Relaxed structures from a DFT study of Al(CH3CH(CH2)CH3)2(EtCp) adsorbed on Al-terminated RuAl(100)

They can include metastable forms and reference structures, such as a clean host or a free molecule. Learned potentials proposed many of the starting structures, and made any amorphous part.

A slab (Al73C15H27Ru54), relaxed in rev-vdW-DF2 with the first 72 atoms held:
169
Lattice="12.6974 0 0 0 12.6974 0 0 0 27.5" pbc="T T F"
Al 0 0 6
Al 4.233 0 6
Al 8.465 0 6
Al 2.116 2.116 6
Al 6.349 2.116 6
Al 10.581 2.116 6
Al 0 4.233 6
Al 4.233 4.233 6
Al 8.465 4.233 6
Al 2.116 6.349 6
Al 6.349 6.349 6
Al 10.581 6.349 6
Al 0 8.465 6
Al 4.233 8.465 6
Al 8.465 8.465 6
Al 2.116 10.581 6
Al 6.349 10.581 6
Al 10.581 10.581 6
Ru 2.116 0 7.496
Ru 6.349 0 7.496
Ru 10.581 0 7.496
Ru 0 2.116 7.496
Ru 4.233 2.116 7.496
Ru 8.465 2.116 7.496
Ru 2.116 4.233 7.496
Ru 6.349 4.233 7.496
Ru 10.581 4.233 7.496
Ru 0 6.349 7.496
Ru 4.233 6.349 7.496
Ru 8.465 6.349 7.496
Ru 2.116 8.465 7.496
Ru 6.349 8.465 7.496
Ru 10.581 8.465 7.496
Ru 0 10.581 7.496
Ru 4.233 10.581 7.496
Ru 8.465 10.581 7.496
Al 0 0 8.993
Al 4.233 0 8.993
Al 8.465 0 8.993
Al 2.116 2.116 8.993
Al 6.349 2.116 8.993
Al 10.581 2.116 8.993
Al 0 4.233 8.993
Al 4.233 4.233 8.993
Al 8.465 4.233 8.993
Al 2.116 6.349 8.993
Al 6.349 6.349 8.993
Al 10.581 6.349 8.993
Al 0 8.465 8.993
Al 4.233 8.465 8.993
Al 8.465 8.465 8.993
Al 2.116 10.581 8.993
Al 6.349 10.581 8.993
Al 10.581 10.581 8.993
Ru 2.116 0 10.489
Ru 6.349 0 10.489
Ru 10.581 0 10.489
Ru 0 2.116 10.489
Ru 4.233 2.116 10.489
Ru 8.465 2.116 10.489
Ru 2.116 4.233 10.489
Ru 6.349 4.233 10.489
Ru 10.581 4.233 10.489
Ru 0 6.349 10.489
Ru 4.233 6.349 10.489
Ru 8.465 6.349 10.489
Ru 2.116 8.465 10.489
Ru 6.349 8.465 10.489
Ru 10.581 8.465 10.489
Ru 0 10.581 10.489
Ru 4.233 10.581 10.489
Ru 8.465 10.581 10.489
Al 2.115 2.113 11.946
Al 8.465 8.506 11.943
Al 4.235 12.694 11.95
Al 8.466 0.024 11.984
Al 12.695 -0.001 11.95
Al 6.375 2.107 11.975
Al 10.555 2.108 11.98
Al 0.005 4.239 11.953
Al 4.227 4.24 11.953
Al 8.467 4.191 11.975
Al 2.115 6.349 11.97
Al 6.316 6.348 11.959
Al 10.611 6.348 11.962
Al 4.238 8.459 11.962
Al 12.696 8.458 11.96
Al 2.117 10.578 11.951
Al 6.35 10.577 11.96
Al 10.579 10.581 11.959
Ru 8.46 6.389 13.372
Ru 6.35 0.008 13.529
Ru 10.58 0.009 13.531
Ru 0.007 2.112 13.513
Ru 4.222 2.111 13.507
Ru 2.116 4.227 13.523
Ru 6.35 4.23 13.483
Ru 10.581 4.232 13.487
Ru 6.372 8.434 13.549
Ru 10.565 8.444 13.534
Ru 2.116 8.464 13.534
Ru 0.001 10.578 13.511
Ru 4.232 10.579 13.514
Ru 8.466 10.563 13.529
Ru 2.119 12.691 13.53
Ru 4.256 6.347 13.558
Ru 12.672 6.35 13.559
Ru 8.469 2.163 13.858
Al 2.115 2.115 14.768
Al 6.261 2.136 14.818
Al 10.674 2.14 14.845
Al 4.251 4.23 14.761
Al 12.678 4.233 14.762
Al 8.467 4.465 14.818
Al 2.115 6.342 14.77
Al 4.252 8.463 14.771
Al 12.676 8.464 14.775
Al 2.117 10.577 14.776
Al 6.347 10.566 14.757
Al 10.583 10.569 14.766
Al 8.466 12.628 14.799
Al 4.239 12.688 14.775
Al 12.696 12.686 14.765
Al 6.417 6.302 14.938
Al 10.508 6.319 14.94
Al 8.476 8.411 14.872
Al 8.551 2.71 16.632
H 10.957 1.458 16.839
C 9.671 6.095 16.837
C 8.485 5.05 16.89
C 7.193 5.946 16.896
H 5.998 2.049 16.998
C 9.02 7.382 17.214
C 7.651 7.271 17.333
H 5.822 8.395 17.292
H 11.557 3.957 17.414
H 0.432 2.021 17.479
C 10.354 2.161 17.472
H 6.349 5.526 17.466
H 10.487 5.828 17.53
H 9.581 8.269 17.527
H 6.692 12.216 17.451
C 6.851 2.302 17.682
H 8.528 4.565 17.891
C 6.74 8.317 17.905
H 7.231 9.305 17.864
H 8.343 12.584 18.012
C 11.359 3.131 18.129
H 6.527 3.273 18.106
H 10.01 1.435 18.239
C 7.281 12.559 18.318
C -0.001 2.431 18.406
C 6.803 1.234 18.798
H 0.734 3.124 18.845
H 5.744 1.114 19.102
H 12.553 1.594 19.11
H 7.188 11.801 19.113
H 9.864 4.256 19.292
C 10.829 3.746 19.427
H 5.824 7.029 19.418
C 6.345 7.995 19.355
H 8.645 1.796 19.834
H 11.543 4.481 19.83
H 5.675 8.77 19.755
C 7.571 1.687 20.042
H 7.235 7.942 19.999
H 10.691 2.964 20.191
H 7.203 2.66 20.403
H 7.461 0.958 20.859

A slab (Al73C15H27Ru54), relaxed in rev-vdW-DF2 with the first 72 atoms held:
169
Lattice="12.6974 0 0 0 12.6974 0 0 0 27.5" pbc="T T F"
Al 0 0 6
Al 4.233 0 6
Al 8.465 0 6
Al 2.116 2.116 6
Al 6.349 2.116 6
Al 10.581 2.116 6
Al 0 4.233 6
Al 4.233 4.233 6
Al 8.465 4.233 6
Al 2.116 6.349 6
Al 6.349 6.349 6
Al 10.581 6.349 6
Al 0 8.465 6
Al 4.233 8.465 6
Al 8.465 8.465 6
Al 2.116 10.581 6
Al 6.349 10.581 6
Al 10.581 10.581 6
Ru 2.116 0 7.496
Ru 6.349 0 7.496
Ru 10.581 0 7.496
Ru 0 2.116 7.496
Ru 4.233 2.116 7.496
Ru 8.465 2.116 7.496
Ru 2.116 4.233 7.496
Ru 6.349 4.233 7.496
Ru 10.581 4.233 7.496
Ru 0 6.349 7.496
Ru 4.233 6.349 7.496
Ru 8.465 6.349 7.496
Ru 2.116 8.465 7.496
Ru 6.349 8.465 7.496
Ru 10.581 8.465 7.496
Ru 0 10.581 7.496
Ru 4.233 10.581 7.496
Ru 8.465 10.581 7.496
Al 0 0 8.993
Al 4.233 0 8.993
Al 8.465 0 8.993
Al 2.116 2.116 8.993
Al 6.349 2.116 8.993
Al 10.581 2.116 8.993
Al 0 4.233 8.993
Al 4.233 4.233 8.993
Al 8.465 4.233 8.993
Al 2.116 6.349 8.993
Al 6.349 6.349 8.993
Al 10.581 6.349 8.993
Al 0 8.465 8.993
Al 4.233 8.465 8.993
Al 8.465 8.465 8.993
Al 2.116 10.581 8.993
Al 6.349 10.581 8.993
Al 10.581 10.581 8.993
Ru 2.116 0 10.489
Ru 6.349 0 10.489
Ru 10.581 0 10.489
Ru 0 2.116 10.489
Ru 4.233 2.116 10.489
Ru 8.465 2.116 10.489
Ru 2.116 4.233 10.489
Ru 6.349 4.233 10.489
Ru 10.581 4.233 10.489
Ru 0 6.349 10.489
Ru 4.233 6.349 10.489
Ru 8.465 6.349 10.489
Ru 2.116 8.465 10.489
Ru 6.349 8.465 10.489
Ru 10.581 8.465 10.489
Ru 0 10.581 10.489
Ru 4.233 10.581 10.489
Ru 8.465 10.581 10.489
Al 8.467 4.226 11.945
Al 10.586 6.351 11.947
Al 2.076 10.581 11.942
Al 4.234 0.03 11.962
Al 2.122 2.116 11.959
Al 6.344 2.121 11.952
Al 10.581 2.111 11.952
Al 0.003 4.234 11.95
Al 4.232 4.233 11.969
Al 6.341 6.344 11.952
Al 2.123 6.355 11.963
Al 4.23 8.433 11.958
Al 0.007 8.466 11.959
Al 8.473 8.491 11.973
Al 6.391 10.585 11.978
Al 10.558 10.586 11.985
Al 8.474 12.669 11.989
Al 12.693 12.696 11.961
Ru 4.191 10.579 13.371
Ru 6.351 0 13.486
Ru 0.003 2.119 13.511
Ru 8.47 2.117 13.515
Ru 2.117 4.234 13.533
Ru 6.355 4.234 13.523
Ru 10.588 4.235 13.528
Ru 0.004 6.35 13.516
Ru 8.472 6.329 13.503
Ru 6.346 8.469 13.478
Ru 10.577 8.468 13.521
Ru 0.022 10.582 13.527
Ru 2.136 12.682 13.53
Ru 10.562 12.696 13.548
Ru 4.231 2.093 13.554
Ru 4.236 6.374 13.56
Ru 2.147 8.491 13.551
Ru 8.418 10.587 13.893
Al 0.01 0.004 14.764
Al 2.118 2.095 14.773
Al 6.346 2.098 14.753
Al 10.592 2.119 14.768
Al 0.005 4.233 14.775
Al 4.24 4.232 14.769
Al 8.467 4.22 14.771
Al 2.12 6.37 14.771
Al 6.353 6.368 14.764
Al 10.592 6.354 14.768
Al 8.44 8.36 14.792
Al 0.016 8.465 14.762
Al 6.102 10.591 14.828
Al 10.665 10.58 14.801
Al 8.425 0.107 14.906
Al 4.278 8.534 14.94
Al 2.175 10.596 14.878
Al 4.262 12.633 14.94
Al 7.94 10.692 16.553
C 4.473 11.795 16.834
H 8.949 0.706 16.893
C 4.65 9.316 16.9
C 5.533 10.618 16.885
H 9.894 8.076 17.111
C 3.188 11.125 17.197
H 6.263 1.377 17.292
H 2.231 7.909 17.304
C 3.321 9.758 17.331
C 8.538 12.495 17.396
H 5.08 8.478 17.469
H 2.296 11.674 17.518
H 4.724 12.597 17.548
H 10.909 10.27 17.611
H 7.486 8.487 17.777
H 1.29 9.31 17.843
H 9.475 12.046 17.788
H 7.583 2.398 17.928
C 2.285 8.837 17.904
C 8.272 9.255 17.926
H 6.03 10.672 17.875
C 9.628 8.548 18.082
C 6.896 1.57 18.176
C 10.755 9.526 18.415
C 7.685 0.323 18.578
H 11.713 9.002 18.56
H 8.788 6.691 18.861
H 8.014 9.73 18.898
H 6.957 12.248 18.889
H 6.233 1.909 18.988
C 9.566 7.425 19.122
H 10.528 6.891 19.2
H 10.53 10.083 19.341
H 3.571 7.97 19.446
C 2.596 8.471 19.364
H 9.317 1.4 19.538
C 8.569 0.63 19.792
H 1.829 7.792 19.765
H 2.625 9.371 19.995
H 9.322 7.832 20.118
H 9.111 12.429 20.125
H 7.973 1.002 20.64

A slab (Al73C15H27Ru54), relaxed in rev-vdW-DF2 with the first 72 atoms held:
169
Lattice="12.6974 0 0 0 12.6974 0 0 0 27.5" pbc="T T F"
Al 0 0 6
Al 4.233 0 6
Al 8.465 0 6
Al 2.116 2.116 6
Al 6.349 2.116 6
Al 10.581 2.116 6
Al 0 4.233 6
Al 4.233 4.233 6
Al 8.465 4.233 6
Al 2.116 6.349 6
Al 6.349 6.349 6
Al 10.581 6.349 6
Al 0 8.465 6
Al 4.233 8.465 6
Al 8.465 8.465 6
Al 2.116 10.581 6
Al 6.349 10.581 6
Al 10.581 10.581 6
Ru 2.116 0 7.496
Ru 6.349 0 7.496
Ru 10.581 0 7.496
Ru 0 2.116 7.496
Ru 4.233 2.116 7.496
Ru 8.465 2.116 7.496
Ru 2.116 4.233 7.496
Ru 6.349 4.233 7.496
Ru 10.581 4.233 7.496
Ru 0 6.349 7.496
Ru 4.233 6.349 7.496
Ru 8.465 6.349 7.496
Ru 2.116 8.465 7.496
Ru 6.349 8.465 7.496
Ru 10.581 8.465 7.496
Ru 0 10.581 7.496
Ru 4.233 10.581 7.496
Ru 8.465 10.581 7.496
Al 0 0 8.993
Al 4.233 0 8.993
Al 8.465 0 8.993
Al 2.116 2.116 8.993
Al 6.349 2.116 8.993
Al 10.581 2.116 8.993
Al 0 4.233 8.993
Al 4.233 4.233 8.993
Al 8.465 4.233 8.993
Al 2.116 6.349 8.993
Al 6.349 6.349 8.993
Al 10.581 6.349 8.993
Al 0 8.465 8.993
Al 4.233 8.465 8.993
Al 8.465 8.465 8.993
Al 2.116 10.581 8.993
Al 6.349 10.581 8.993
Al 10.581 10.581 8.993
Ru 2.116 0 10.489
Ru 6.349 0 10.489
Ru 10.581 0 10.489
Ru 0 2.116 10.489
Ru 4.233 2.116 10.489
Ru 8.465 2.116 10.489
Ru 2.116 4.233 10.489
Ru 6.349 4.233 10.489
Ru 10.581 4.233 10.489
Ru 0 6.349 10.489
Ru 4.233 6.349 10.489
Ru 8.465 6.349 10.489
Ru 2.116 8.465 10.489
Ru 6.349 8.465 10.489
Ru 10.581 8.465 10.489
Ru 0 10.581 10.489
Ru 4.233 10.581 10.489
Ru 8.465 10.581 10.489
Al 2.115 6.383 11.947
Al 8.467 8.462 11.949
Al 10.583 10.578 11.945
Al 8.459 12.696 11.943
Al 2.12 2.072 11.987
Al 6.351 2.121 11.953
Al 10.581 2.122 11.952
Al 4.257 4.227 11.964
Al 8.461 4.233 11.966
Al 12.665 4.233 11.954
Al 6.351 6.343 11.956
Al 10.589 6.344 11.961
Al 0.003 8.459 11.957
Al 4.229 8.472 11.959
Al 2.122 10.6 11.986
Al 6.344 10.582 11.95
Al 0.026 12.696 11.974
Al 4.203 12.693 11.992
Ru 2.108 4.271 13.378
Ru 0.009 2.122 13.499
Ru 4.23 2.12 13.498
Ru 8.466 2.111 13.524
Ru 6.324 4.234 13.547
Ru 10.593 4.229 13.544
Ru 4.217 6.329 13.511
Ru 8.465 6.35 13.535
Ru 2.117 8.425 13.534
Ru 6.352 8.463 13.506
Ru 10.583 8.465 13.512
Ru 0.004 10.587 13.514
Ru 4.232 10.599 13.542
Ru 8.469 10.576 13.527
Ru 6.354 12.694 13.511
Ru 10.56 12.692 13.502
Ru 0.032 6.324 13.553
Ru 2.122 0.043 13.924
Al 12.583 0.02 14.794
Al 6.33 2.122 14.754
Al 10.597 2.117 14.763
Al 8.457 4.227 14.768
Al 6.319 6.348 14.766
Al 10.603 6.348 14.758
Al 4.238 8.448 14.759
Al 0 8.454 14.762
Al 8.466 8.461 14.775
Al 2.116 10.478 14.795
Al 6.352 10.569 14.763
Al 10.588 10.571 14.768
Al 8.453 12.696 14.774
Al 4.357 0.037 14.9
Al 2.138 2.369 14.869
Al 0.05 4.209 14.876
Al 4.176 4.223 14.962
Al 2.154 6.272 14.967
Al 2.248 0.417 16.529
C 3.249 4.159 16.801
C 2.189 2.972 16.903
C 2.394 5.452 16.948
H 4.984 12.198 16.885
C 0.86 3.691 17.111
H 12.334 11.234 17.107
H 12.623 6.844 17.2
H 5.268 2.346 17.348
C 1.065 5.047 17.346
H 10.897 4.977 17.424
C 4.054 12.558 17.389
H 12.667 3.16 17.457
H 2.841 6.271 17.533
H 3.954 4.085 17.649
H 1.831 10.199 17.589
H 0.069 0.927 17.795
H 6.52 1.157 17.815
H 2.399 2.395 17.825
H 3.638 11.595 17.755
C 0.834 0.138 17.935
C 0.064 6.009 17.917
C 0.116 11.482 18.079
C 5.621 1.697 18.165
C 11.402 5.426 18.297
C 1.084 10.341 18.392
H 0.555 9.382 18.512
C 4.542 0.7 18.592
H 10.742 6.208 18.7
H 0.536 6.472 18.803
H 1.315 0.385 18.906
H 10.966 12.329 18.875
H 3.694 1.278 19.008
H 5.926 2.346 19
H 11.502 4.64 19.061
C 11.695 11.542 19.124
H 11.152 10.584 19.192
H 1.64 10.543 19.325
H 5.915 11.886 19.348
C 5.067 12.491 19.711
H 4.287 11.799 20.062
H 12.106 11.77 20.121
H 5.415 0.382 20.575

A slab (Al73C15H27Ru54), relaxed in rev-vdW-DF2 with the first 72 atoms held:
169
Lattice="12.6974 0 0 0 12.6974 0 0 0 27.5" pbc="T T F"
Al 0 0 6
Al 4.233 0 6
Al 8.465 0 6
Al 2.116 2.116 6
Al 6.349 2.116 6
Al 10.581 2.116 6
Al 0 4.233 6
Al 4.233 4.233 6
Al 8.465 4.233 6
Al 2.116 6.349 6
Al 6.349 6.349 6
Al 10.581 6.349 6
Al 0 8.465 6
Al 4.233 8.465 6
Al 8.465 8.465 6
Al 2.116 10.581 6
Al 6.349 10.581 6
Al 10.581 10.581 6
Ru 2.116 0 7.496
Ru 6.349 0 7.496
Ru 10.581 0 7.496
Ru 0 2.116 7.496
Ru 4.233 2.116 7.496
Ru 8.465 2.116 7.496
Ru 2.116 4.233 7.496
Ru 6.349 4.233 7.496
Ru 10.581 4.233 7.496
Ru 0 6.349 7.496
Ru 4.233 6.349 7.496
Ru 8.465 6.349 7.496
Ru 2.116 8.465 7.496
Ru 6.349 8.465 7.496
Ru 10.581 8.465 7.496
Ru 0 10.581 7.496
Ru 4.233 10.581 7.496
Ru 8.465 10.581 7.496
Al 0 0 8.993
Al 4.233 0 8.993
Al 8.465 0 8.993
Al 2.116 2.116 8.993
Al 6.349 2.116 8.993
Al 10.581 2.116 8.993
Al 0 4.233 8.993
Al 4.233 4.233 8.993
Al 8.465 4.233 8.993
Al 2.116 6.349 8.993
Al 6.349 6.349 8.993
Al 10.581 6.349 8.993
Al 0 8.465 8.993
Al 4.233 8.465 8.993
Al 8.465 8.465 8.993
Al 2.116 10.581 8.993
Al 6.349 10.581 8.993
Al 10.581 10.581 8.993
Ru 2.116 0 10.489
Ru 6.349 0 10.489
Ru 10.581 0 10.489
Ru 0 2.116 10.489
Ru 4.233 2.116 10.489
Ru 8.465 2.116 10.489
Ru 2.116 4.233 10.489
Ru 6.349 4.233 10.489
Ru 10.581 4.233 10.489
Ru 0 6.349 10.489
Ru 4.233 6.349 10.489
Ru 8.465 6.349 10.489
Ru 2.116 8.465 10.489
Ru 6.349 8.465 10.489
Ru 10.581 8.465 10.489
Ru 0 10.581 10.489
Ru 4.233 10.581 10.489
Ru 8.465 10.581 10.489
Al 2.113 2.113 11.946
Al 8.465 8.506 11.944
Al 4.235 12.694 11.95
Al 8.467 0.024 11.983
Al 12.695 -0.001 11.951
Al 6.375 2.106 11.972
Al 10.555 2.107 11.981
Al 0.005 4.239 11.954
Al 4.225 4.24 11.952
Al 8.467 4.192 11.972
Al 2.115 6.349 11.97
Al 10.612 6.348 11.962
Al 6.316 6.352 11.958
Al 4.238 8.458 11.963
Al 12.695 8.458 11.96
Al 2.117 10.578 11.951
Al 6.35 10.576 11.961
Al 10.579 10.58 11.96
Ru 8.462 6.388 13.371
Ru 6.351 0.007 13.529
Ru 10.581 0.009 13.534
Ru 0.004 2.112 13.515
Ru 4.22 2.11 13.507
Ru 2.116 4.227 13.523
Ru 6.347 4.233 13.476
Ru 10.581 4.231 13.486
Ru 10.565 8.442 13.539
Ru 2.116 8.464 13.534
Ru 0.002 10.576 13.511
Ru 4.233 10.578 13.515
Ru 8.465 10.564 13.529
Ru 2.119 12.691 13.53
Ru 4.257 6.346 13.56
Ru 12.671 6.349 13.562
Ru 6.372 8.437 13.552
Ru 8.473 2.163 13.844
Al 2.113 2.115 14.767
Al 6.266 2.142 14.802
Al 4.251 4.229 14.764
Al 12.678 4.233 14.761
Al 8.457 4.457 14.806
Al 2.115 6.341 14.771
Al 4.251 8.462 14.772
Al 12.677 8.464 14.777
Al 2.117 10.577 14.776
Al 6.348 10.57 14.765
Al 10.584 10.57 14.765
Al 8.467 12.632 14.797
Al 0 12.685 14.764
Al 4.239 12.688 14.775
Al 10.672 2.141 14.856
Al 6.42 6.301 14.934
Al 10.504 6.312 14.94
Al 8.475 8.411 14.869
Al 8.609 2.747 16.66
H 11.003 1.434 16.849
C 9.675 6.064 16.841
C 8.485 5.024 16.897
C 7.199 5.928 16.883
H 6.11 2.035 17.032
C 9.032 7.347 17.238
H 11.707 3.934 17.338
C 7.661 7.246 17.34
H 5.863 8.416 17.265
H 0.506 1.937 17.446
H 6.35 5.507 17.441
H 7.266 0.805 17.473
C 10.435 2.186 17.454
H 10.502 5.787 17.515
C 7.051 1.885 17.626
H 9.598 8.228 17.557
H 8.516 4.562 17.915
C 6.747 8.286 17.918
H 7.262 9.262 17.949
C 11.483 3.134 18.077
H 10.05 1.508 18.247
C 0.097 2.392 18.364
H 5.263 3.73 18.67
H 0.863 3.07 18.776
H 12.626 1.583 19.095
C 6.624 2.075 19.099
H 10.044 4.351 19.218
H 5.801 1.359 19.295
H 6.858 4.239 19.277
H 5.715 6.953 19.313
C 6.27 7.902 19.328
C 6.071 3.474 19.374
C 10.99 3.807 19.36
H 11.735 4.525 19.734
H 5.605 8.677 19.736
H 8.167 0.734 19.875
H 8.578 2.464 19.979
H 7.123 7.784 20.011
C 7.757 1.738 20.069
H 10.83 3.052 20.148
H 5.664 3.542 20.394
H 7.402 1.763 21.111
